Relaxed structures from a DFT study of Ti(CH3C(CH2)CH3)Br3 adsorbed on Al-terminated Al3Ti(110)

They can include metastable forms and reference structures, such as a clean host or a free molecule. Learned potentials proposed many of the starting structures, and made any amorphous part.

A slab (Al66Br3C4H8Ti19), relaxed in rev-vdW-DF2 with the first 48 atoms held:
100
Lattice="10.842 0 0 -2.7105 12.9145 0 0 0 27.5" pbc="T T F"
Al 1.355 2.152 6
Al 4.066 2.152 6
Al 6.776 2.152 6
Al 9.487 2.152 6
Al -1.355 6.457 6
Al 1.355 6.457 6
Al 4.066 6.457 6
Al 6.776 6.457 6
Al -1.355 10.762 6
Al 1.355 10.762 6
Al 4.066 10.762 6
Al 6.776 10.762 6
Al 0 0 7.355
Ti 2.711 0 7.355
Al 5.421 0 7.355
Ti 8.132 0 7.355
Ti 0 4.305 7.355
Al 2.71 4.305 7.355
Ti 5.421 4.305 7.355
Al 8.132 4.305 7.355
Al 0 8.61 7.355
Ti 2.711 8.61 7.355
Al 5.421 8.61 7.355
Ti 8.131 8.61 7.355
Al 1.355 2.152 8.71
Al 4.066 2.152 8.71
Al 6.776 2.152 8.71
Al 9.487 2.152 8.71
Al -1.355 6.457 8.71
Al 1.355 6.457 8.71
Al 4.066 6.457 8.71
Al 6.776 6.457 8.71
Al -1.355 10.762 8.71
Al 1.355 10.762 8.71
Al 4.066 10.762 8.71
Al 6.776 10.762 8.71
Ti 0 0 10.066
Al 2.711 0 10.066
Ti 5.421 0 10.066
Al 8.132 0 10.066
Al 0 4.305 10.066
Ti 2.71 4.305 10.066
Al 5.421 4.305 10.066
Ti 8.132 4.305 10.066
Ti 0 8.61 10.066
Al 2.711 8.61 10.066
Ti 5.421 8.61 10.066
Al 8.131 8.61 10.066
Al 6.775 2.145 11.408
Al 1.36 2.161 11.41
Al 4.067 2.151 11.411
Al 9.489 2.152 11.409
Al -1.354 6.46 11.366
Al 1.36 6.466 11.4
Al 4.064 6.466 11.445
Al 6.782 6.453 11.355
Al -1.355 10.762 11.372
Al 1.358 10.753 11.416
Al 4.065 10.754 11.406
Al 6.781 10.763 11.37
Ti 8.124 8.61 12.748
Ti -0.005 4.326 12.77
Ti 5.43 4.31 12.769
Ti 2.725 8.611 12.817
Ti -0.006 12.901 12.779
Ti 5.429 12.903 12.762
Al -0.008 8.618 12.911
Al 0.002 0.034 12.957
Al 8.136 4.262 12.952
Al 2.712 4.363 13.006
Al 5.428 8.6 12.995
Al 2.706 12.866 13.005
Al 6.809 6.436 13.959
Al 9.455 6.458 13.995
Al -1.385 10.767 14.011
Al 6.804 10.772 14.001
Al 6.774 2.138 14.063
Al 1.362 2.163 14.066
Al 4.067 2.157 14.064
Al 9.49 2.153 14.07
Al 1.322 6.504 14.123
Al 4.084 10.764 14.126
Al 4.073 6.455 14.233
Al 1.328 10.703 14.166
Ti 3.022 8.447 15.896
H 5.119 5.925 16.181
H 6.51 7.999 16.327
C 4.194 6.485 16.403
Br 0.977 6.762 16.566
Br 0.976 10.198 16.571
Br 4.31 10.774 16.563
H 3.47 5.787 16.845
C 4.523 7.715 17.164
C 5.995 8.023 17.303
H 6.169 9.016 17.739
H 6.488 7.274 17.953
H 2.654 8.391 18.171
C 3.681 8.009 18.393
H 3.504 7.103 18.998
H 4.153 8.786 19.009

A slab (Al66Br3C4H8Ti19, net moment 0.4 μB), relaxed in rev-vdW-DF2 with the first 48 atoms held:
100
Lattice="10.842 0 0 -2.7105 12.9145 0 0 0 27.5" pbc="T T F"
Al 1.355 2.152 6
Al 4.066 2.152 6
Al 6.776 2.152 6
Al 9.487 2.152 6
Al -1.355 6.457 6
Al 1.355 6.457 6
Al 4.066 6.457 6
Al 6.776 6.457 6
Al -1.355 10.762 6
Al 1.355 10.762 6
Al 4.066 10.762 6
Al 6.776 10.762 6
Al 0 0 7.355
Ti 2.711 0 7.355
Al 5.421 0 7.355
Ti 8.132 0 7.355
Ti 0 4.305 7.355
Al 2.71 4.305 7.355
Ti 5.421 4.305 7.355
Al 8.132 4.305 7.355
Al 0 8.61 7.355
Ti 2.711 8.61 7.355
Al 5.421 8.61 7.355
Ti 8.131 8.61 7.355
Al 1.355 2.152 8.71
Al 4.066 2.152 8.71
Al 6.776 2.152 8.71
Al 9.487 2.152 8.71
Al -1.355 6.457 8.71
Al 1.355 6.457 8.71
Al 4.066 6.457 8.71
Al 6.776 6.457 8.71
Al -1.355 10.762 8.71
Al 1.355 10.762 8.71
Al 4.066 10.762 8.71
Al 6.776 10.762 8.71
Ti 0 0 10.066
Al 2.711 0 10.066
Ti 5.421 0 10.066
Al 8.132 0 10.066
Al 0 4.305 10.066
Ti 2.71 4.305 10.066
Al 5.421 4.305 10.066
Ti 8.132 4.305 10.066
Ti 0 8.61 10.066
Al 2.711 8.61 10.066
Ti 5.421 8.61 10.066
Al 8.131 8.61 10.066
Al 9.48 2.15 11.413
Al 1.351 2.153 11.409
Al 4.062 2.159 11.406
Al 6.77 2.153 11.409
Al 4.054 6.447 11.402
Al -1.35 6.454 11.359
Al 6.782 6.451 11.403
Al -1.341 10.758 11.369
Al 1.353 10.766 11.359
Al 4.062 10.775 11.395
Al 6.789 10.775 11.424
Al 1.359 6.458 11.454
Ti 2.724 8.646 12.724
Ti 8.153 8.603 12.747
Ti 2.704 0.01 12.775
Ti 8.128 0.001 12.766
Ti -0.021 4.298 12.756
Ti 5.412 4.31 12.754
Al 2.699 4.341 12.938
Al 5.437 8.627 12.88
Al 5.416 0.018 12.973
Al 10.832 0.007 12.997
Al 8.117 4.285 12.968
Al 0.028 8.569 12.965
Al 9.486 6.444 13.979
Al -1.344 10.76 13.992
Al 1.332 10.764 13.979
Al 9.479 2.144 14.072
Al 1.342 2.18 14.064
Al 4.053 2.18 14.063
Al 6.767 2.16 14.069
Al 6.782 6.434 14.119
Al 4.073 6.5 14.133
Al 4.071 10.795 14.102
Al 1.325 6.403 14.21
Al 6.765 10.763 14.175
Ti 5.199 8.481 15.592
C 2.109 6.467 16.151
C 3.631 6.745 16.2
H 1.386 8.546 16.315
H 2.378 4.297 16.371
H 4.16 5.839 16.541
Br 6.854 6.741 16.641
Br 7.037 10.23 16.596
Br 3.598 10.315 16.574
H 0.745 4.869 16.783
C 1.816 5.126 16.833
H 0.214 7.315 16.838
C 1.286 7.574 16.819
H 3.84 7.496 17.006
H 2.106 5.169 17.901
H 1.614 7.712 17.869

A slab (Al66Br3C4H8Ti19), relaxed in rev-vdW-DF2 with the first 48 atoms held:
100
Lattice="10.842 0 0 -2.7105 12.9145 0 0 0 27.5" pbc="T T F"
Al 1.355 2.152 6
Al 4.066 2.152 6
Al 6.776 2.152 6
Al 9.487 2.152 6
Al -1.355 6.457 6
Al 1.355 6.457 6
Al 4.066 6.457 6
Al 6.776 6.457 6
Al -1.355 10.762 6
Al 1.355 10.762 6
Al 4.066 10.762 6
Al 6.776 10.762 6
Al 0 0 7.355
Ti 2.711 0 7.355
Al 5.421 0 7.355
Ti 8.132 0 7.355
Ti 0 4.305 7.355
Al 2.71 4.305 7.355
Ti 5.421 4.305 7.355
Al 8.132 4.305 7.355
Al 0 8.61 7.355
Ti 2.711 8.61 7.355
Al 5.421 8.61 7.355
Ti 8.131 8.61 7.355
Al 1.355 2.152 8.71
Al 4.066 2.152 8.71
Al 6.776 2.152 8.71
Al 9.487 2.152 8.71
Al -1.355 6.457 8.71
Al 1.355 6.457 8.71
Al 4.066 6.457 8.71
Al 6.776 6.457 8.71
Al -1.355 10.762 8.71
Al 1.355 10.762 8.71
Al 4.066 10.762 8.71
Al 6.776 10.762 8.71
Ti 0 0 10.066
Al 2.711 0 10.066
Ti 5.421 0 10.066
Al 8.132 0 10.066
Al 0 4.305 10.066
Ti 2.71 4.305 10.066
Al 5.421 4.305 10.066
Ti 8.132 4.305 10.066
Ti 0 8.61 10.066
Al 2.711 8.61 10.066
Ti 5.421 8.61 10.066
Al 8.131 8.61 10.066
Al 1.352 2.149 11.411
Al 4.066 2.156 11.41
Al 6.776 2.161 11.41
Al 9.486 2.156 11.405
Al 1.359 6.446 11.384
Al 4.058 6.446 11.371
Al -1.352 6.455 11.409
Al 6.778 6.452 11.418
Al -1.354 10.755 11.402
Al 1.362 10.766 11.368
Al 4.062 10.768 11.376
Al 6.778 10.757 11.413
Ti 2.71 8.626 12.726
Ti -0.007 4.322 12.766
Ti 5.416 4.329 12.764
Ti 8.139 8.593 12.801
Ti 0.004 12.908 12.786
Ti 5.418 12.905 12.787
Al 2.703 4.323 12.918
Al 0.025 8.635 12.921
Al 5.402 8.623 12.935
Al 5.422 0.044 12.964
Al 8.128 4.369 12.969
Al 8.131 12.876 13.039
Al 9.486 2.156 14.049
Al 1.39 10.771 14.005
Al 4.038 10.772 14.012
Al 1.348 2.168 14.065
Al 4.063 2.178 14.067
Al 6.778 2.183 14.063
Al 1.341 6.449 14.092
Al -1.31 6.486 14.119
Al 4.055 6.452 14.066
Al -1.337 10.737 14.115
Al 6.751 10.723 14.14
Al 6.723 6.488 14.169
Ti 8.141 8.377 15.597
H 9.213 4.569 15.957
H 6.918 5.402 16.051
Br 2.709 6.491 16.28
C 7.164 6.458 16.282
Br -0.837 10.032 16.491
Br 6.334 9.934 16.591
C 8.62 6.561 16.68
C 9.369 5.245 16.814
H -0.387 5.401 16.923
H 6.414 6.804 17.012
H 9.012 4.71 17.715
C 8.797 7.371 17.966
H 8.309 8.365 17.97
H -0.987 7.511 18.224
H 8.29 6.819 18.782

A slab (Al66Br3C4H8Ti19), relaxed in rev-vdW-DF2 with the first 48 atoms held:
100
Lattice="10.842 0 0 -2.7105 12.9145 0 0 0 27.5" pbc="T T F"
Al 1.355 2.152 6
Al 4.066 2.152 6
Al 6.776 2.152 6
Al 9.487 2.152 6
Al -1.355 6.457 6
Al 1.355 6.457 6
Al 4.066 6.457 6
Al 6.776 6.457 6
Al -1.355 10.762 6
Al 1.355 10.762 6
Al 4.066 10.762 6
Al 6.776 10.762 6
Al 0 0 7.355
Ti 2.711 0 7.355
Al 5.421 0 7.355
Ti 8.132 0 7.355
Ti 0 4.305 7.355
Al 2.71 4.305 7.355
Ti 5.421 4.305 7.355
Al 8.132 4.305 7.355
Al 0 8.61 7.355
Ti 2.711 8.61 7.355
Al 5.421 8.61 7.355
Ti 8.131 8.61 7.355
Al 1.355 2.152 8.71
Al 4.066 2.152 8.71
Al 6.776 2.152 8.71
Al 9.487 2.152 8.71
Al -1.355 6.457 8.71
Al 1.355 6.457 8.71
Al 4.066 6.457 8.71
Al 6.776 6.457 8.71
Al -1.355 10.762 8.71
Al 1.355 10.762 8.71
Al 4.066 10.762 8.71
Al 6.776 10.762 8.71
Ti 0 0 10.066
Al 2.711 0 10.066
Ti 5.421 0 10.066
Al 8.132 0 10.066
Al 0 4.305 10.066
Ti 2.71 4.305 10.066
Al 5.421 4.305 10.066
Ti 8.132 4.305 10.066
Ti 0 8.61 10.066
Al 2.711 8.61 10.066
Ti 5.421 8.61 10.066
Al 8.131 8.61 10.066
Al 6.777 2.147 11.413
Al 9.487 2.146 11.403
Al 1.362 2.157 11.368
Al 4.061 2.158 11.375
Al 1.355 6.461 11.41
Al 4.065 6.466 11.41
Al 6.775 6.46 11.405
Al 9.483 6.454 11.411
Al -1.352 10.751 11.384
Al 1.347 10.751 11.371
Al 4.067 10.758 11.418
Al 6.779 10.76 11.409
Ti 2.709 0.016 12.726
Ti 0.003 4.298 12.786
Ti 5.417 4.296 12.786
Ti 2.705 8.633 12.764
Ti 8.124 8.627 12.767
Ti 5.427 12.899 12.801
Al 0.024 0.027 12.922
Al 5.401 0.014 12.935
Al -0.008 8.628 12.917
Al 2.711 4.349 12.963
Al 8.13 4.267 13.039
Al 5.417 8.674 12.97
Al 1.389 2.163 14.005
Al 4.037 2.163 14.012
Al 6.775 6.462 14.049
Al 6.75 2.116 14.139
Al 9.504 2.128 14.117
Al 1.352 6.484 14.066
Al 4.067 6.488 14.063
Al 9.479 6.474 14.065
Al -1.371 10.755 14.092
Al 1.343 10.757 14.066
Al 6.819 10.792 14.118
Al 4.011 10.793 14.169
Ti 5.423 12.684 15.598
H 6.492 8.886 15.959
H 4.196 9.712 16.056
Br 0.002 10.791 16.28
C 4.442 10.769 16.284
Br 9.998 1.421 16.493
Br 6.327 1.328 16.589
C 5.896 10.872 16.689
C 6.644 9.555 16.821
H 7.729 9.709 16.938
H 3.689 11.119 17.009
H 6.281 9.015 17.717
C 6.07 11.68 17.976
H 5.584 12.675 17.98
H 7.128 11.818 18.237
H 5.56 11.128 18.79

A slab (Al66Br3C4H8Ti19), relaxed in rev-vdW-DF2 with the first 48 atoms held:
100
Lattice="10.842 0 0 -2.7105 12.9145 0 0 0 27.5" pbc="T T F"
Al 1.355 2.152 6
Al 4.066 2.152 6
Al 6.776 2.152 6
Al 9.487 2.152 6
Al -1.355 6.457 6
Al 1.355 6.457 6
Al 4.066 6.457 6
Al 6.776 6.457 6
Al -1.355 10.762 6
Al 1.355 10.762 6
Al 4.066 10.762 6
Al 6.776 10.762 6
Al 0 0 7.355
Ti 2.711 0 7.355
Al 5.421 0 7.355
Ti 8.132 0 7.355
Ti 0 4.305 7.355
Al 2.71 4.305 7.355
Ti 5.421 4.305 7.355
Al 8.132 4.305 7.355
Al 0 8.61 7.355
Ti 2.711 8.61 7.355
Al 5.421 8.61 7.355
Ti 8.131 8.61 7.355
Al 1.355 2.152 8.71
Al 4.066 2.152 8.71
Al 6.776 2.152 8.71
Al 9.487 2.152 8.71
Al -1.355 6.457 8.71
Al 1.355 6.457 8.71
Al 4.066 6.457 8.71
Al 6.776 6.457 8.71
Al -1.355 10.762 8.71
Al 1.355 10.762 8.71
Al 4.066 10.762 8.71
Al 6.776 10.762 8.71
Ti 0 0 10.066
Al 2.711 0 10.066
Ti 5.421 0 10.066
Al 8.132 0 10.066
Al 0 4.305 10.066
Ti 2.71 4.305 10.066
Al 5.421 4.305 10.066
Ti 8.132 4.305 10.066
Ti 0 8.61 10.066
Al 2.711 8.61 10.066
Ti 5.421 8.61 10.066
Al 8.131 8.61 10.066
Al 4.064 6.456 11.349
Al 6.774 2.15 11.412
Al 1.352 2.152 11.41
Al 4.062 2.156 11.407
Al 9.487 2.151 11.413
Al 1.36 6.451 11.435
Al 6.763 6.458 11.367
Al 9.477 6.453 11.41
Al -1.36 10.76 11.417
Al 1.365 10.77 11.405
Al 4.069 10.766 11.369
Al 6.767 10.765 11.372
Ti 8.098 8.612 12.721
Ti 2.707 0.003 12.759
Ti 8.131 0.001 12.772
Ti -0.004 4.303 12.757
Ti 5.421 4.301 12.77
Ti 2.71 8.606 12.765
Al 5.412 8.623 12.935
Al 0.002 0.003 12.994
Al 5.42 -0.001 12.956
Al 2.704 4.309 12.966
Al 8.134 4.3 12.98
Al -0.017 8.598 12.997
Al 4.095 6.469 13.944
Al 6.763 6.473 13.99
Al 4.076 10.756 14.003
Al 6.756 10.758 14.002
Al 4.064 2.129 14.066
Al 6.775 2.148 14.072
Al 1.354 2.16 14.067
Al 9.488 2.171 14.07
Al 9.475 6.443 14.144
Al 1.35 10.791 14.128
Al 1.347 6.428 14.215
Al -1.36 10.771 14.173
Ti 0.501 8.445 15.877
H 2.502 5.856 16.107
H 3.967 7.907 16.325
C 1.599 6.433 16.382
Br 9.229 6.771 16.582
Br -1.543 10.259 16.581
Br 1.825 10.785 16.552
H 0.868 5.756 16.842
C 1.97 7.647 17.136
C 3.444 7.935 17.297
H 3.623 8.927 17.734
H 3.918 7.18 17.952
H 0.111 8.482 18.036
C 1.089 8.004 18.316
H 0.785 7.121 18.903
H 1.581 8.743 18.962

A slab (Al66Br3C4H8Ti19), relaxed in rev-vdW-DF2 with the first 48 atoms held:
100
Lattice="10.842 0 0 -2.7105 12.9145 0 0 0 27.5" pbc="T T F"
Al 1.355 2.152 6
Al 4.066 2.152 6
Al 6.776 2.152 6
Al 9.487 2.152 6
Al -1.355 6.457 6
Al 1.355 6.457 6
Al 4.066 6.457 6
Al 6.776 6.457 6
Al -1.355 10.762 6
Al 1.355 10.762 6
Al 4.066 10.762 6
Al 6.776 10.762 6
Al 0 0 7.355
Ti 2.711 0 7.355
Al 5.421 0 7.355
Ti 8.132 0 7.355
Ti 0 4.305 7.355
Al 2.71 4.305 7.355
Ti 5.421 4.305 7.355
Al 8.132 4.305 7.355
Al 0 8.61 7.355
Ti 2.711 8.61 7.355
Al 5.421 8.61 7.355
Ti 8.131 8.61 7.355
Al 1.355 2.152 8.71
Al 4.066 2.152 8.71
Al 6.776 2.152 8.71
Al 9.487 2.152 8.71
Al -1.355 6.457 8.71
Al 1.355 6.457 8.71
Al 4.066 6.457 8.71
Al 6.776 6.457 8.71
Al -1.355 10.762 8.71
Al 1.355 10.762 8.71
Al 4.066 10.762 8.71
Al 6.776 10.762 8.71
Ti 0 0 10.066
Al 2.711 0 10.066
Ti 5.421 0 10.066
Al 8.132 0 10.066
Al 0 4.305 10.066
Ti 2.71 4.305 10.066
Al 5.421 4.305 10.066
Ti 8.132 4.305 10.066
Ti 0 8.61 10.066
Al 2.711 8.61 10.066
Ti 5.421 8.61 10.066
Al 8.131 8.61 10.066
Al 4.067 2.142 11.397
Al 9.485 2.15 11.356
Al 1.355 2.154 11.389
Al 1.349 6.459 11.413
Al 4.062 6.452 11.407
Al 6.774 6.455 11.404
Al 9.484 6.462 11.409
Al -1.352 10.766 11.414
Al 1.362 10.772 11.386
Al 4.074 10.762 11.364
Al 6.776 10.759 11.376
Al 6.774 2.155 11.451
Ti 5.405 4.308 12.748
Ti 5.434 12.906 12.746
Ti 2.717 0.003 12.834
Ti -0.014 4.293 12.764
Ti 2.714 8.626 12.771
Ti 8.125 8.628 12.782
Al 5.449 0.024 12.905
Al 8.127 12.903 12.921
Al 2.702 4.287 12.987
Al 8.105 4.306 12.972
Al -0.008 8.641 13.014
Al 5.42 8.581 12.954
Al 9.459 2.148 13.973
Al 4.103 10.764 13.993
Al 6.752 10.759 14.012
Al 4.076 2.141 14.126
Al 1.304 2.171 14.097
Al 1.344 6.457 14.071
Al 4.053 6.458 14.062
Al 6.77 6.456 14.06
Al 9.484 6.46 14.064
Al 1.39 10.746 14.083
Al 6.806 2.148 14.224
Al -1.378 10.792 14.16
Ti 2.908 0.14 15.59
C 4.525 1.862 16.181
C 6.061 2.078 16.171
H 5.853 4.258 16.361
H 4.034 12.904 16.376
H 4.025 2.785 16.528
Br 1.781 11.23 16.539
Br 1.3 1.932 16.598
Br -1.643 11.374 16.575
C 6.383 3.42 16.841
H 7.464 3.643 16.803
C 6.827 0.961 16.883
H 7.9 1.205 16.943
H 4.259 1.114 16.973
H 6.452 0.832 17.919
H 6.084 3.397 17.908
